Relaxed structures: V6Ge2P

One point defect at a time was put into V6Ge2P: V vacancy (13-fold site); Ge vacancy; O interstitial. The perfect cell has 27 atoms. Its lattice was held, and the atoms relaxed.

V6Ge2P (P31m), relaxed in r2SCAN:
{"group": "P31m", "cell": {"a": 6.66, "c": 3.128}, "sites": [["Ge", "2b", "1/3", "2/3", 0.9997], ["P", "1a", 0, 0, 0.5004], ["V", "3c", 0, 0.3781, 0.4996], ["V", "3c", 0, 0.7465, 0.0004]]}

V6Ge2P (P31m), relaxed in PBEsol:
{"group": "P31m", "cell": {"a": 6.635, "c": 3.095}, "sites": [["Ge", "2b", "1/3", "2/3", 0.0001], ["P", "1a", 0, 0, 0.4999], ["V", "3c", 0, 0.2541, 0.9999], ["V", "3c", 0, 0.6205, 0.5001]]}

A neutral V vacancy (13-fold site) in V6Ge2P (P31m), 27-atom cell, relaxed in r2SCAN:
26
Lattice="3.33 -5.7677 -3.1281 -6.66 0 -3.1281 3.33 5.7677 -3.1281" pbc="T T T"
P 0.038 0 -7.819
V -0.82 -1.477 -6.256
V -0.82 1.477 -6.256
Ge -0.007 -3.898 -6.177
V 1.711 0 -6.234
Ge -0.007 3.898 -6.177
V -2.137 -3.527 -4.682
V 1.259 -2.197 -4.7
V -2.495 0 -4.678
P 0.007 0 -4.68
V 4.197 0 -4.734
V 1.259 2.197 -4.7
V -2.137 3.527 -4.682
Ge 0.015 -3.881 -3.207
V -4.961 0 -3.165
Ge 0.015 3.881 -3.207
V 2.493 -4.298 -3.112
Ge 3.328 -1.902 -3.143
V -0.835 -1.482 -3.133
V 1.681 0 -3.098
V -0.835 1.482 -3.133
Ge 3.328 1.902 -3.143
V 2.493 4.298 -3.112
V 1.24 -2.15 -1.564
P -0.065 0 -1.564
V 1.24 2.15 -1.564

A neutral V vacancy (13-fold site) in V6Ge2P (P31m), 27-atom cell, relaxed in PBEsol:
26
Lattice="3.3175 -5.7461 -3.0955 -6.635 0 -3.0955 3.3175 5.7461 -3.0955" pbc="T T T"
P 0.019 0 -7.74
V -0.827 -1.477 -6.191
V 1.693 0 -6.175
V -0.827 1.477 -6.191
Ge 0.002 -3.889 -6.105
Ge 0.002 3.889 -6.105
V 4.166 0 -4.671
V -2.123 -3.526 -4.632
V 1.257 -2.182 -4.649
V -2.497 0 -4.64
P 0 0 -4.631
V 1.257 2.182 -4.649
V -2.123 3.526 -4.632
Ge 0.014 -3.877 -3.181
Ge 0.014 3.877 -3.181
V 2.473 -4.279 -3.088
Ge 3.316 -1.904 -3.108
V -0.83 -1.484 -3.095
V -4.941 0 -3.116
V 1.688 0 -3.077
V -0.83 1.484 -3.095
Ge 3.316 1.904 -3.108
V 2.473 4.279 -3.088
V 1.25 -2.158 -1.549
P -0.038 0 -1.548
V 1.25 2.158 -1.549

A neutral Ge vacancy in V6Ge2P (P31m), 27-atom cell, relaxed in r2SCAN:
{"group": "R3", "cell": {"a": 11.535, "c": 9.384}, "sites": [["Ge", "3a", 0, 0, 0.3086], ["Ge", "3a", 0, 0, 0.6909], ["Ge", "9b", 0.0033, 0.3357, 0.3332], ["P", "9b", 0.0006, 0.6696, 0.8338], ["V", "9b", 0.0745, 0.1875, 0.4995], ["V", "9b", 0.0849, 0.2213, 0.1659], ["V", "9b", 0.0849, 0.2214, 0.8332], ["V", "9b", 0.1685, 0.7478, 0.3312], ["V", "9b", 0.1708, 0.7495, 0.0021], ["V", "9b", 0.1799, 0.7412, 0.668]]}

A neutral Ge vacancy in V6Ge2P (P31m), 27-atom cell, relaxed in PBEsol:
{"group": "R3", "cell": {"a": 11.492, "c": 9.286}, "sites": [["Ge", "3a", 0, 0, 0.3163], ["Ge", "3a", 0, 0, 0.6863], ["Ge", "9b", 0.0022, 0.335, 0.3334], ["P", "9b", 0.0009, 0.6653, 0.4998], ["V", "9b", 0.0782, 0.1973, 0.5003], ["V", "9b", 0.0831, 0.2174, 0.1667], ["V", "9b", 0.0849, 0.2202, 0.8329], ["V", "9b", 0.1686, 0.7487, 0.3322], ["V", "9b", 0.1707, 0.7504, 0.0011], ["V", "9b", 0.1795, 0.7417, 0.6661]]}

A neutral O interstitial in V6Ge2P (P31m), 27-atom cell, relaxed in r2SCAN:
28
Lattice="3.33 -5.7677 -3.1281 -6.66 0 -3.1281 3.33 5.7677 -3.1281" pbc="T T T"
P 0.016 -0.017 -7.822
V -0.877 -1.453 -6.267
V -0.851 1.466 -6.283
Ge -0.022 3.848 -6.259
Ge -0.004 -3.809 -6.185
V 1.663 -0.022 -6.223
Ge -3.297 -1.793 -6.049
V -2.094 -3.585 -4.685
O 2.853 -3.174 -4.674
V 1.2 -2.132 -4.683
P -0.042 0.026 -4.694
V 4.113 0.014 -4.701
V 1.303 2.17 -4.715
V -2.164 3.483 -4.694
V -2.546 0.164 -4.646
Ge 0.008 3.936 -3.342
V 2.495 -4.336 -3.165
Ge -0.005 -3.869 -3.155
V -0.87 -1.476 -3.168
Ge 3.332 1.903 -3.178
V -4.955 0.022 -3.136
V 1.674 0.001 -3.142
V -0.852 1.434 -3.052
V 2.454 4.272 -3.073
V 1.268 -2.297 -1.568
P 0.024 -0.176 -1.553
V -2.498 0.017 -1.634
V 1.426 2.074 -1.558

A neutral O interstitial in V6Ge2P (P31m), 27-atom cell, relaxed in PBEsol:
28
Lattice="3.3175 -5.7461 -3.0955 -6.635 0 -3.0955 3.3175 5.7461 -3.0955" pbc="T T T"
P 0.012 -0.016 -7.74
V -0.874 -1.453 -6.201
V 1.665 -0.021 -6.165
V -0.849 1.462 -6.213
Ge -0.022 3.836 -6.194
Ge -0.001 -3.801 -6.125
Ge -3.285 -1.798 -5.987
V 4.089 0.006 -4.651
V 1.283 2.17 -4.67
V -2.145 3.474 -4.65
V -2.077 -3.568 -4.63
O 2.848 -3.153 -4.625
V 1.198 -2.136 -4.632
P -0.035 0.019 -4.648
V -2.535 0.147 -4.6
Ge 0.005 3.915 -3.303
V 2.483 -4.317 -3.132
Ge -0.004 -3.851 -3.114
V -0.869 -1.472 -3.133
V -4.936 0.018 -3.097
V 1.673 -0.004 -3.111
Ge 3.318 1.896 -3.148
V -0.843 1.434 -3.028
V 2.442 4.255 -3.046
V -2.497 0.017 -1.61
V 1.263 -2.271 -1.548
P 0.022 -0.163 -1.539
V 1.411 2.078 -1.543
